Relaxed structures from a DFT study of an adlayer of CH3 on Ir(111)

They can include metastable forms and reference structures, such as a clean host or a free molecule. Learned potentials proposed many of the starting structures, and made any amorphous part.

A slab (C12H36Ir96), relaxed in rev-vdW-DF2 with the first 64 atoms held:
144
Lattice="10.9144 0 0 -5.4572 9.4522 0 0 0 27.5" pbc="T T F"
Ir 1.364 0.788 6
Ir 4.093 0.788 6
Ir 6.822 0.788 6
Ir 9.55 0.788 6
Ir 0 3.151 6
Ir 2.729 3.151 6
Ir 5.457 3.151 6
Ir 8.186 3.151 6
Ir -1.364 5.514 6
Ir 1.364 5.514 6
Ir 4.093 5.514 6
Ir 6.822 5.514 6
Ir -2.729 7.877 6
Ir 0 7.877 6
Ir 2.729 7.877 6
Ir 5.457 7.877 6
Ir 0 0 8.228
Ir 2.729 0 8.228
Ir 5.457 0 8.228
Ir 8.186 0 8.228
Ir -1.364 2.363 8.228
Ir 1.364 2.363 8.228
Ir 4.093 2.363 8.228
Ir 6.822 2.363 8.228
Ir -2.729 4.726 8.228
Ir 0 4.726 8.228
Ir 2.729 4.726 8.228
Ir 5.457 4.726 8.228
Ir -4.093 7.089 8.228
Ir -1.364 7.089 8.228
Ir 1.364 7.089 8.228
Ir 4.093 7.089 8.228
Ir 0 1.575 10.456
Ir 2.729 1.575 10.456
Ir 5.457 1.575 10.456
Ir 8.186 1.575 10.456
Ir -1.364 3.938 10.456
Ir 1.364 3.938 10.456
Ir 4.093 3.938 10.456
Ir 6.822 3.938 10.456
Ir -2.729 6.301 10.456
Ir 0 6.301 10.456
Ir 2.729 6.301 10.456
Ir 5.457 6.301 10.456
Ir -4.093 8.665 10.456
Ir -1.364 8.665 10.456
Ir 1.364 8.665 10.456
Ir 4.093 8.665 10.456
Ir 1.364 0.788 12.684
Ir 4.093 0.788 12.684
Ir 6.822 0.788 12.684
Ir 9.55 0.788 12.684
Ir 0 3.151 12.684
Ir 2.729 3.151 12.684
Ir 5.457 3.151 12.684
Ir 8.186 3.151 12.684
Ir -1.364 5.514 12.684
Ir 1.364 5.514 12.684
Ir 4.093 5.514 12.684
Ir 6.822 5.514 12.684
Ir -2.729 7.877 12.684
Ir 0 7.877 12.684
Ir 2.729 7.877 12.684
Ir 5.457 7.877 12.684
Ir -1.356 2.382 14.857
Ir 1.372 2.385 14.868
Ir 4.101 2.382 14.857
Ir 6.829 2.385 14.868
Ir -2.72 9.414 14.908
Ir 0.004 9.413 14.907
Ir 2.738 9.414 14.908
Ir 5.461 9.413 14.907
Ir -2.716 4.744 14.952
Ir 0.002 4.745 14.957
Ir 2.742 4.744 14.952
Ir 5.459 4.745 14.957
Ir -4.084 7.076 14.972
Ir -1.353 7.073 14.954
Ir 1.373 7.076 14.972
Ir 4.104 7.073 14.954
Ir 0.023 1.579 16.964
Ir 2.724 1.584 16.965
Ir 5.48 1.578 16.964
Ir 8.182 1.584 16.965
Ir 1.373 3.884 17.149
Ir 6.831 3.884 17.149
Ir -1.365 8.713 17.131
Ir 4.092 8.713 17.132
Ir -1.351 3.891 17.195
Ir 4.107 3.891 17.194
Ir -2.718 6.284 17.183
Ir 0.008 6.329 17.181
Ir 2.739 6.284 17.183
Ir 5.465 6.329 17.181
Ir -4.083 8.713 17.204
Ir 1.375 8.713 17.204
C 4.088 0.222 19.011
C 9.545 0.221 19.012
C 1.364 3.015 19.083
C 6.821 3.015 19.083
H 4.974 0.829 19.209
H 10.431 0.828 19.21
H 3.227 0.869 19.194
H 8.684 0.868 19.195
H 0.502 2.379 19.276
H 2.245 2.412 19.296
H 5.959 2.379 19.276
H 7.702 2.412 19.295
C -1.346 3.569 19.287
C 4.111 3.57 19.287
C -2.709 6.099 19.264
C 2.748 6.099 19.264
C 0.017 6.556 19.265
C 5.474 6.556 19.265
C -4.08 9.083 19.294
C 1.377 9.083 19.294
H 1.446 0.691 19.538
H 6.904 0.691 19.538
H -1.282 2.515 19.558
H 4.175 2.515 19.558
H 1.926 5.478 19.599
H 7.383 5.477 19.599
H -1.799 5.652 19.602
H 3.658 5.652 19.602
H 0.93 7.003 19.595
H 6.387 7.002 19.595
H -0.801 7.191 19.589
H 4.657 7.191 19.589
H -2.243 3.964 19.739
H 3.214 3.964 19.738
H -0.499 4.073 19.738
H 4.959 4.073 19.738
H -0.058 5.578 19.743
H 5.399 5.578 19.743
H -2.775 7.087 19.723
H 2.682 7.087 19.722
H 1.336 3.837 19.814
H 6.793 3.836 19.814
H -3.234 8.591 19.765
H 2.223 8.59 19.765
H -4.98 8.706 19.757
H 0.477 8.707 19.757
H -1.4 8.876 19.769
H 4.057 8.875 19.77

A slab (C12H36Ir96), relaxed in rev-vdW-DF2 with the first 64 atoms held:
144
Lattice="10.9144 0 0 -5.4572 9.4522 0 0 0 27.5" pbc="T T F"
Ir 1.364 0.788 6
Ir 4.093 0.788 6
Ir 6.822 0.788 6
Ir 9.55 0.788 6
Ir 0 3.151 6
Ir 2.729 3.151 6
Ir 5.457 3.151 6
Ir 8.186 3.151 6
Ir -1.364 5.514 6
Ir 1.364 5.514 6
Ir 4.093 5.514 6
Ir 6.822 5.514 6
Ir -2.729 7.877 6
Ir 0 7.877 6
Ir 2.729 7.877 6
Ir 5.457 7.877 6
Ir 0 0 8.228
Ir 2.729 0 8.228
Ir 5.457 0 8.228
Ir 8.186 0 8.228
Ir -1.364 2.363 8.228
Ir 1.364 2.363 8.228
Ir 4.093 2.363 8.228
Ir 6.822 2.363 8.228
Ir -2.729 4.726 8.228
Ir 0 4.726 8.228
Ir 2.729 4.726 8.228
Ir 5.457 4.726 8.228
Ir -4.093 7.089 8.228
Ir -1.364 7.089 8.228
Ir 1.364 7.089 8.228
Ir 4.093 7.089 8.228
Ir 0 1.575 10.456
Ir 2.729 1.575 10.456
Ir 5.457 1.575 10.456
Ir 8.186 1.575 10.456
Ir -1.364 3.938 10.456
Ir 1.364 3.938 10.456
Ir 4.093 3.938 10.456
Ir 6.822 3.938 10.456
Ir -2.729 6.301 10.456
Ir 0 6.301 10.456
Ir 2.729 6.301 10.456
Ir 5.457 6.301 10.456
Ir -4.093 8.665 10.456
Ir -1.364 8.665 10.456
Ir 1.364 8.665 10.456
Ir 4.093 8.665 10.456
Ir 1.364 0.788 12.684
Ir 4.093 0.788 12.684
Ir 6.822 0.788 12.684
Ir 9.55 0.788 12.684
Ir 0 3.151 12.684
Ir 2.729 3.151 12.684
Ir 5.457 3.151 12.684
Ir 8.186 3.151 12.684
Ir -1.364 5.514 12.684
Ir 1.364 5.514 12.684
Ir 4.093 5.514 12.684
Ir 6.822 5.514 12.684
Ir -2.729 7.877 12.684
Ir 0 7.877 12.684
Ir 2.729 7.877 12.684
Ir 5.457 7.877 12.684
Ir -1.365 2.395 14.863
Ir 1.362 2.38 14.884
Ir 4.109 2.38 14.863
Ir 6.838 2.385 14.878
Ir 2.739 4.732 14.947
Ir 4.1 7.064 14.945
Ir -2.719 9.417 14.906
Ir 0.002 9.419 14.905
Ir 2.72 9.43 14.884
Ir 5.472 9.421 14.878
Ir -2.715 4.746 14.96
Ir 0.004 4.747 14.967
Ir 5.469 4.735 14.958
Ir -4.08 7.076 14.97
Ir -1.353 7.077 14.959
Ir 1.367 7.075 14.972
Ir 0.024 1.594 16.966
Ir 2.736 1.586 16.973
Ir 5.494 1.579 16.973
Ir 8.236 1.557 17.018
Ir 4.077 8.62 17.035
Ir -1.369 8.725 17.144
Ir -1.348 3.932 17.207
Ir 1.378 3.874 17.171
Ir 4.113 3.889 17.192
Ir 6.848 3.868 17.16
Ir -2.722 6.305 17.189
Ir 0.01 6.342 17.184
Ir 2.737 6.268 17.178
Ir 5.47 6.318 17.184
Ir -4.093 8.72 17.198
Ir 1.366 8.716 17.21
C 9.426 0.765 18.626
H -0.496 1.169 18.931
H 4.074 9.085 18.865
C 4.04 0.199 19.051
C 6.826 3.111 19.142
H 3.194 0.876 19.21
C 1.363 3.124 19.157
H 4.939 0.773 19.284
H 5.983 2.449 19.333
C 4.12 3.608 19.284
C -1.349 3.724 19.306
C 2.751 6.143 19.264
C -2.715 6.231 19.275
C 0.037 6.639 19.258
C 5.456 6.641 19.261
C -4.236 9.202 19.275
C 1.454 9.163 19.294
H 8.74 1.056 19.429
H 0.483 2.545 19.402
H 2.222 2.491 19.37
H 7.721 2.563 19.403
H 1.373 0.809 19.478
H 6.922 0.784 19.49
H 4.195 2.557 19.568
H 1.921 5.548 19.62
H 7.386 5.612 19.637
H 3.656 5.691 19.612
H -1.799 5.817 19.639
H 0.958 7.085 19.562
H 6.357 7.117 19.585
H -0.766 7.292 19.574
H 4.629 7.283 19.561
H -1.283 2.694 19.654
H 3.221 4.002 19.725
H -2.248 4.139 19.733
H 4.959 4.134 19.721
H -0.501 4.244 19.733
H 2.699 7.143 19.696
H -2.798 7.239 19.682
H 5.715 8.925 19.701
H 1.385 3.977 19.849
H 6.742 3.971 19.822
H -0.039 5.681 19.772
H 5.383 5.682 19.781
H -3.47 8.669 19.84
H 2.353 8.737 19.75
H -1.511 8.85 19.8
H 0.596 8.759 19.818

A slab (C13H39Ir96), relaxed in rev-vdW-DF2 with the first 64 atoms held:
148
Lattice="10.9144 0 0 -5.4572 9.4522 0 0 0 27.5" pbc="T T F"
Ir 1.364 0.788 6
Ir 4.093 0.788 6
Ir 6.822 0.788 6
Ir 9.55 0.788 6
Ir 0 3.151 6
Ir 2.729 3.151 6
Ir 5.457 3.151 6
Ir 8.186 3.151 6
Ir -1.364 5.514 6
Ir 1.364 5.514 6
Ir 4.093 5.514 6
Ir 6.822 5.514 6
Ir -2.729 7.877 6
Ir 0 7.877 6
Ir 2.729 7.877 6
Ir 5.457 7.877 6
Ir 0 0 8.228
Ir 2.729 0 8.228
Ir 5.457 0 8.228
Ir 8.186 0 8.228
Ir -1.364 2.363 8.228
Ir 1.364 2.363 8.228
Ir 4.093 2.363 8.228
Ir 6.822 2.363 8.228
Ir -2.729 4.726 8.228
Ir 0 4.726 8.228
Ir 2.729 4.726 8.228
Ir 5.457 4.726 8.228
Ir -4.093 7.089 8.228
Ir -1.364 7.089 8.228
Ir 1.364 7.089 8.228
Ir 4.093 7.089 8.228
Ir 0 1.575 10.456
Ir 2.729 1.575 10.456
Ir 5.457 1.575 10.456
Ir 8.186 1.575 10.456
Ir -1.364 3.938 10.456
Ir 1.364 3.938 10.456
Ir 4.093 3.938 10.456
Ir 6.822 3.938 10.456
Ir -2.729 6.301 10.456
Ir 0 6.301 10.456
Ir 2.729 6.301 10.456
Ir 5.457 6.301 10.456
Ir -4.093 8.665 10.456
Ir -1.364 8.665 10.456
Ir 1.364 8.665 10.456
Ir 4.093 8.665 10.456
Ir 1.364 0.788 12.684
Ir 4.093 0.788 12.684
Ir 6.822 0.788 12.684
Ir 9.55 0.788 12.684
Ir 0 3.151 12.684
Ir 2.729 3.151 12.684
Ir 5.457 3.151 12.684
Ir 8.186 3.151 12.684
Ir -1.364 5.514 12.684
Ir 1.364 5.514 12.684
Ir 4.093 5.514 12.684
Ir 6.822 5.514 12.684
Ir -2.729 7.877 12.684
Ir 0 7.877 12.684
Ir 2.729 7.877 12.684
Ir 5.457 7.877 12.684
Ir 8.215 0.011 14.921
Ir 4.064 2.336 14.894
Ir 6.837 2.35 14.879
Ir -1.337 2.367 14.943
Ir -2.686 4.736 14.877
Ir 2.738 4.705 14.908
Ir 5.46 4.733 14.889
Ir -1.369 7.108 14.895
Ir 1.356 7.085 14.883
Ir 6.807 7.11 14.917
Ir -2.742 9.422 14.94
Ir -0.029 9.44 14.879
Ir 10.903 -0.001 14.955
Ir 1.358 2.342 14.95
Ir 0.032 4.722 14.953
Ir 4.12 7.082 14.964
Ir 6.876 3.946 16.947
Ir 5.449 1.486 16.994
Ir 2.752 6.286 17.038
Ir -2.712 6.356 17.022
Ir 1.342 8.69 17.001
Ir 2.791 1.447 17.141
Ir 4.172 3.882 17.081
Ir -0.012 1.591 17.18
Ir 8.166 1.634 17.159
Ir 1.48 3.859 17.195
Ir -1.317 4.016 17.157
Ir 0.053 6.389 17.165
Ir -4.158 8.649 17.161
Ir 4.023 8.669 17.208
Ir 5.465 6.217 17.559
Ir -0.964 8.508 18.508
H -2.77 6.391 18.762
H 5.371 2.114 18.922
C 5.029 3.182 18.868
C 7.061 5.868 18.879
H 2.304 6.162 18.851
C 1.197 6.458 18.913
C 3.206 0.95 19.109
C 7.847 2.1 19.194
H 5.888 3.729 19.238
C -1.256 4.537 19.205
H 7.255 4.836 19.178
C -0.08 1.724 19.267
H 7.565 3.137 19.348
C 1.961 3.755 19.267
H -1.288 5.606 19.348
C -4.271 8.536 19.253
C 3.573 8.649 19.277
H 1.24 7.414 19.412
H 2.387 2.797 19.532
H 5.876 7.843 19.529
H 1.319 9.408 19.487
H 8.48 0.087 19.553
H 2.255 0.949 19.644
H 7.038 1.519 19.617
H -0.572 2.628 19.58
H 4.221 3.283 19.599
H 2.685 4.508 19.564
H 0.821 5.69 19.587
H 3.652 5.769 19.629
C 4.719 5.953 19.581
H 3.002 7.783 19.595
H -2.048 9.342 19.566
H 0.928 0.025 19.704
H 10.287 0.883 19.67
H 3.888 1.583 19.662
H 0.916 1.756 19.696
H -0.323 4.219 19.651
H -3.336 8.185 19.662
H 8.749 1.928 19.775
H -2.063 4.082 19.78
H 6.88 6.422 19.805
H 1.082 3.879 19.9
H 4.497 8.651 19.851
C 0.361 9.232 19.959
H 5.206 5.115 20.082
H 4.904 6.835 20.196
H 5.433 0.71 20.403
H -2.284 6.851 20.406
C -1.405 7.5 20.383
H -0.537 6.898 20.675
H 0.533 8.531 20.786
H -1.559 8.258 21.168

A slab (C13H39Ir96), relaxed in rev-vdW-DF2 with the first 64 atoms held:
148
Lattice="10.9144 0 0 -5.4572 9.4522 0 0 0 27.5" pbc="T T F"
Ir 1.364 0.788 6
Ir 4.093 0.788 6
Ir 6.822 0.788 6
Ir 9.55 0.788 6
Ir 0 3.151 6
Ir 2.729 3.151 6
Ir 5.457 3.151 6
Ir 8.186 3.151 6
Ir -1.364 5.514 6
Ir 1.364 5.514 6
Ir 4.093 5.514 6
Ir 6.822 5.514 6
Ir -2.729 7.877 6
Ir 0 7.877 6
Ir 2.729 7.877 6
Ir 5.457 7.877 6
Ir 0 0 8.228
Ir 2.729 0 8.228
Ir 5.457 0 8.228
Ir 8.186 0 8.228
Ir -1.364 2.363 8.228
Ir 1.364 2.363 8.228
Ir 4.093 2.363 8.228
Ir 6.822 2.363 8.228
Ir -2.729 4.726 8.228
Ir 0 4.726 8.228
Ir 2.729 4.726 8.228
Ir 5.457 4.726 8.228
Ir -4.093 7.089 8.228
Ir -1.364 7.089 8.228
Ir 1.364 7.089 8.228
Ir 4.093 7.089 8.228
Ir 0 1.575 10.456
Ir 2.729 1.575 10.456
Ir 5.457 1.575 10.456
Ir 8.186 1.575 10.456
Ir -1.364 3.938 10.456
Ir 1.364 3.938 10.456
Ir 4.093 3.938 10.456
Ir 6.822 3.938 10.456
Ir -2.729 6.301 10.456
Ir 0 6.301 10.456
Ir 2.729 6.301 10.456
Ir 5.457 6.301 10.456
Ir -4.093 8.665 10.456
Ir -1.364 8.665 10.456
Ir 1.364 8.665 10.456
Ir 4.093 8.665 10.456
Ir 1.364 0.788 12.684
Ir 4.093 0.788 12.684
Ir 6.822 0.788 12.684
Ir 9.55 0.788 12.684
Ir 0 3.151 12.684
Ir 2.729 3.151 12.684
Ir 5.457 3.151 12.684
Ir 8.186 3.151 12.684
Ir -1.364 5.514 12.684
Ir 1.364 5.514 12.684
Ir 4.093 5.514 12.684
Ir 6.822 5.514 12.684
Ir -2.729 7.877 12.684
Ir 0 7.877 12.684
Ir 2.729 7.877 12.684
Ir 5.457 7.877 12.684
Ir 1.367 7.072 14.843
Ir -0.017 9.441 14.839
Ir 8.217 0.033 14.903
Ir 4.061 2.345 14.935
Ir -1.347 2.365 14.949
Ir 6.823 2.372 14.904
Ir -2.702 4.727 14.866
Ir 0.021 4.702 14.939
Ir 2.744 4.7 14.919
Ir 5.442 4.729 14.894
Ir -1.371 7.107 14.91
Ir 6.806 7.11 14.909
Ir 1.357 2.347 14.964
Ir 4.128 7.078 14.959
Ir -5.455 9.449 14.964
Ir -2.733 9.438 14.984
Ir 1.378 8.664 16.933
Ir 5.443 1.524 17.011
Ir 6.827 3.928 16.972
Ir -2.668 6.345 17.002
Ir 2.727 6.296 17.022
Ir 0.044 6.329 17.079
Ir 2.708 1.543 17.193
Ir -0.04 1.569 17.186
Ir 8.134 1.65 17.212
Ir 1.413 3.93 17.207
Ir 4.132 3.883 17.201
Ir -1.33 3.977 17.18
Ir -4.11 8.635 17.201
Ir 4.023 8.673 17.189
Ir 5.361 6.296 17.526
Ir -1.29 8.608 17.599
C 6.932 5.531 18.573
H 5.744 1.43 18.737
H 7.141 4.368 18.667
H -2.874 6.025 18.677
C 1.112 6.723 18.832
C 5.301 0.348 18.924
H 2.197 6.396 18.882
C 4.659 3.61 19.239
H 1.156 7.751 19.172
C 3.349 8.731 19.198
C 2.725 1.418 19.277
C -0.213 1.578 19.269
C 7.658 2.093 19.286
C 1.613 4.093 19.301
C -1.395 4.384 19.267
C -4.232 8.373 19.284
H 0.747 9.311 19.292
H 2.454 9.328 19.268
H 6.802 2.755 19.422
H 4.837 2.577 19.501
H 5.556 4.126 19.545
H -0.888 5.321 19.49
H 5.642 8.469 19.544
H 3.122 0.471 19.583
H 9.671 1.587 19.576
H 2.362 4.823 19.592
H 0.67 6.116 19.626
C 4.69 6.297 19.586
C -1.416 7.835 19.627
H 3.107 7.762 19.602
H 0.239 0.692 19.691
H 1.724 1.487 19.66
H 3.324 2.19 19.728
H 0.285 2.454 19.664
H 0.671 4.392 19.744
H -2.391 4.462 19.71
H 6.802 5.659 19.664
H 3.663 5.946 19.674
H -1.827 6.831 19.688
H -3.873 7.428 19.681
H 4.718 0.623 19.808
H 8.483 2.585 19.783
H 1.911 3.163 19.751
H -0.902 3.584 19.812
H -3.691 9.152 19.794
H 4.091 9.204 19.843
H 7.434 1.205 19.884
H 3.845 3.976 19.864
H 4.768 7.283 20.009
H -0.434 7.803 20.103
H 5.268 5.65 20.246
H -2.044 8.479 20.244

A slab (C13H39Ir96), relaxed in rev-vdW-DF2 with the first 64 atoms held:
148
Lattice="10.9144 0 0 -5.4572 9.4522 0 0 0 27.5" pbc="T T F"
Ir 1.364 0.788 6
Ir 4.093 0.788 6
Ir 6.822 0.788 6
Ir 9.55 0.788 6
Ir 0 3.151 6
Ir 2.729 3.151 6
Ir 5.457 3.151 6
Ir 8.186 3.151 6
Ir -1.364 5.514 6
Ir 1.364 5.514 6
Ir 4.093 5.514 6
Ir 6.822 5.514 6
Ir -2.729 7.877 6
Ir 0 7.877 6
Ir 2.729 7.877 6
Ir 5.457 7.877 6
Ir 0 0 8.228
Ir 2.729 0 8.228
Ir 5.457 0 8.228
Ir 8.186 0 8.228
Ir -1.364 2.363 8.228
Ir 1.364 2.363 8.228
Ir 4.093 2.363 8.228
Ir 6.822 2.363 8.228
Ir -2.729 4.726 8.228
Ir 0 4.726 8.228
Ir 2.729 4.726 8.228
Ir 5.457 4.726 8.228
Ir -4.093 7.089 8.228
Ir -1.364 7.089 8.228
Ir 1.364 7.089 8.228
Ir 4.093 7.089 8.228
Ir 0 1.575 10.456
Ir 2.729 1.575 10.456
Ir 5.457 1.575 10.456
Ir 8.186 1.575 10.456
Ir -1.364 3.938 10.456
Ir 1.364 3.938 10.456
Ir 4.093 3.938 10.456
Ir 6.822 3.938 10.456
Ir -2.729 6.301 10.456
Ir 0 6.301 10.456
Ir 2.729 6.301 10.456
Ir 5.457 6.301 10.456
Ir -4.093 8.665 10.456
Ir -1.364 8.665 10.456
Ir 1.364 8.665 10.456
Ir 4.093 8.665 10.456
Ir 1.364 0.788 12.684
Ir 4.093 0.788 12.684
Ir 6.822 0.788 12.684
Ir 9.55 0.788 12.684
Ir 0 3.151 12.684
Ir 2.729 3.151 12.684
Ir 5.457 3.151 12.684
Ir 8.186 3.151 12.684
Ir -1.364 5.514 12.684
Ir 1.364 5.514 12.684
Ir 4.093 5.514 12.684
Ir 6.822 5.514 12.684
Ir -2.729 7.877 12.684
Ir 0 7.877 12.684
Ir 2.729 7.877 12.684
Ir 5.457 7.877 12.684
Ir 2.712 0.02 14.874
Ir 5.491 0.007 14.898
Ir 9.525 2.338 14.936
Ir 1.324 2.373 14.884
Ir 4.123 2.37 14.862
Ir 0.005 4.687 14.914
Ir 2.727 4.723 14.907
Ir 5.472 4.725 14.945
Ir 8.157 4.721 14.907
Ir -1.363 7.077 14.866
Ir 1.41 7.075 14.901
Ir 6.817 7.093 14.931
Ir 2.749 9.434 14.947
Ir 6.83 2.364 14.972
Ir 4.122 7.085 14.975
Ir 5.444 9.444 14.965
Ir 2.699 1.573 16.958
Ir -1.43 3.936 17.049
Ir 4.174 3.928 17.018
Ir 0.04 6.277 16.976
Ir -1.367 8.664 16.958
Ir -2.653 6.367 17.104
Ir 1.341 8.587 17.123
Ir 5.409 1.507 17.163
Ir 8.136 1.488 17.192
Ir -0.031 1.583 17.184
Ir 2.788 6.244 17.183
Ir 5.565 6.287 17.178
Ir 4.112 8.63 17.201
Ir -4.033 8.727 17.209
Ir 1.256 3.993 17.469
Ir 6.806 3.845 17.61
C 2.715 3.084 18.587
H 2.758 1.892 18.678
H 3.842 3.419 18.697
H -1.388 4.184 18.762
C 8.364 4 18.994
C -1.898 6.747 19.064
H 0.497 6.979 19.114
C 0.88 7.998 19.089
H 4.145 0.18 19.228
C 4.802 1.055 19.167
C 6.026 6.337 19.233
H -1.429 7.725 19.174
C 7.862 1.245 19.274
C 0.057 1.822 19.268
C 2.994 5.945 19.262
C 4.111 8.584 19.277
C -3.664 9.109 19.282
H -1.163 6.023 19.404
H 7.535 0.254 19.538
H 2.089 0.675 19.52
C 0.643 4.511 19.494
H 6.822 5.676 19.511
H 6.348 7.326 19.5
H 7.131 1.946 19.633
H -0.776 2.428 19.605
C 5.964 3.703 19.619
H -2.666 4.891 19.605
H 3.31 4.954 19.577
H 0.457 5.57 19.617
H 3.723 6.635 19.633
H 3.157 8.249 19.646
H 0.124 8.606 19.567
H 9.704 0.109 19.688
H 4.249 1.851 19.672
H 0.964 2.273 19.655
H 8.431 3.146 19.656
H 2.511 3.18 19.67
H 5.031 4.257 19.702
H 4.873 7.934 19.676
H 1.757 7.988 19.732
H -2.891 8.473 19.693
H -0.005 0.865 19.753
H 5.691 0.854 19.763
H 8.798 1.442 19.786
H -0.243 3.991 19.848
H 5.159 6.041 19.812
H 2.068 6.167 19.773
H -2.745 6.72 19.751
H 5.777 2.679 19.891
H -4.576 8.932 19.851
H 1.422 4.268 20.224
H 6.637 4.117 20.377

A slab (C13H39Ir96), relaxed in rev-vdW-DF2 with the first 64 atoms held:
148
Lattice="10.9144 0 0 -5.4572 9.4522 0 0 0 27.5" pbc="T T F"
Ir 1.364 0.788 6
Ir 4.093 0.788 6
Ir 6.822 0.788 6
Ir 9.55 0.788 6
Ir 0 3.151 6
Ir 2.729 3.151 6
Ir 5.457 3.151 6
Ir 8.186 3.151 6
Ir -1.364 5.514 6
Ir 1.364 5.514 6
Ir 4.093 5.514 6
Ir 6.822 5.514 6
Ir -2.729 7.877 6
Ir 0 7.877 6
Ir 2.729 7.877 6
Ir 5.457 7.877 6
Ir 0 0 8.228
Ir 2.729 0 8.228
Ir 5.457 0 8.228
Ir 8.186 0 8.228
Ir -1.364 2.363 8.228
Ir 1.364 2.363 8.228
Ir 4.093 2.363 8.228
Ir 6.822 2.363 8.228
Ir -2.729 4.726 8.228
Ir 0 4.726 8.228
Ir 2.729 4.726 8.228
Ir 5.457 4.726 8.228
Ir -4.093 7.089 8.228
Ir -1.364 7.089 8.228
Ir 1.364 7.089 8.228
Ir 4.093 7.089 8.228
Ir 0 1.575 10.456
Ir 2.729 1.575 10.456
Ir 5.457 1.575 10.456
Ir 8.186 1.575 10.456
Ir -1.364 3.938 10.456
Ir 1.364 3.938 10.456
Ir 4.093 3.938 10.456
Ir 6.822 3.938 10.456
Ir -2.729 6.301 10.456
Ir 0 6.301 10.456
Ir 2.729 6.301 10.456
Ir 5.457 6.301 10.456
Ir -4.093 8.665 10.456
Ir -1.364 8.665 10.456
Ir 1.364 8.665 10.456
Ir 4.093 8.665 10.456
Ir 1.364 0.788 12.684
Ir 4.093 0.788 12.684
Ir 6.822 0.788 12.684
Ir 9.55 0.788 12.684
Ir 0 3.151 12.684
Ir 2.729 3.151 12.684
Ir 5.457 3.151 12.684
Ir 8.186 3.151 12.684
Ir -1.364 5.514 12.684
Ir 1.364 5.514 12.684
Ir 4.093 5.514 12.684
Ir 6.822 5.514 12.684
Ir -2.729 7.877 12.684
Ir 0 7.877 12.684
Ir 2.729 7.877 12.684
Ir 5.457 7.877 12.684
Ir -1.347 7.09 14.826
Ir 2.723 0.012 14.907
Ir 5.488 0.011 14.937
Ir 9.532 2.335 14.931
Ir 1.331 2.361 14.911
Ir 4.109 2.357 14.882
Ir 0.014 4.684 14.906
Ir 2.726 4.723 14.91
Ir 5.46 4.721 14.918
Ir 8.156 4.714 14.887
Ir -4.084 7.111 14.861
Ir 1.406 7.083 14.91
Ir 4.101 7.111 14.941
Ir 2.738 9.446 14.947
Ir 6.824 2.369 14.97
Ir -5.447 9.442 14.985
Ir 2.693 1.517 17.006
Ir -1.4 3.94 17.03
Ir 4.176 3.946 17.006
Ir 0.042 6.281 16.971
Ir 5.51 6.308 17.046
Ir -2.646 6.358 16.983
Ir -1.366 8.658 17.032
Ir 5.422 1.547 17.2
Ir 8.145 1.547 17.177
Ir -0.019 1.575 17.224
Ir 2.785 6.261 17.219
Ir 1.357 8.597 17.201
Ir 4.087 8.671 17.209
Ir 1.268 3.99 17.44
Ir 6.833 3.984 17.582
Ir -4.057 8.642 17.611
C 2.688 3.082 18.6
H 2.849 1.9 18.698
H 3.771 3.504 18.712
C -1.484 7.083 18.687
H -1.466 3.776 18.775
H 5.53 6.226 18.775
C 6.356 7.086 18.947
H -1.171 8.159 18.906
C 8.374 4.228 18.985
H -0.585 6.5 18.967
C 4.978 1.383 19.282
C 7.927 1.553 19.26
C 0.061 1.864 19.32
C 3.146 5.921 19.295
H -3.72 6.507 19.308
C 1.134 8.251 19.282
C 4.145 8.672 19.299
C 0.669 4.65 19.428
H -2.396 5.224 19.384
H 4.316 0.537 19.475
H 7.212 2.297 19.549
H -2.168 6.916 19.526
H 0.838 7.233 19.51
H 7.519 0.611 19.584
H -0.484 2.744 19.647
C 6.015 4.192 19.591
H 4.948 4.403 19.603
H -0.398 4.648 19.633
H 1.017 5.66 19.601
H 4.176 6.087 19.6
H 5.137 8.932 19.612
C -3.474 9.169 19.63
H 2.531 0.653 19.705
H 8.878 1.751 19.741
H 1.071 1.969 19.707
H 4.498 2.264 19.713
H 2.439 3.154 19.675
H 2.906 4.926 19.65
H 3.901 7.71 19.709
H 0.381 8.899 19.723
H 3.487 9.404 19.726
H -0.384 1.021 19.826
H 8.239 3.568 19.846
H 5.83 7.474 19.821
H 2.076 8.404 19.799
H 5.88 1.227 19.863
H 2.528 6.608 19.872
H 6.503 5.008 20.135
H -2.843 8.403 20.088
H 6.174 3.287 20.18
H 1.121 4.027 20.208
H -4.349 9.276 20.276
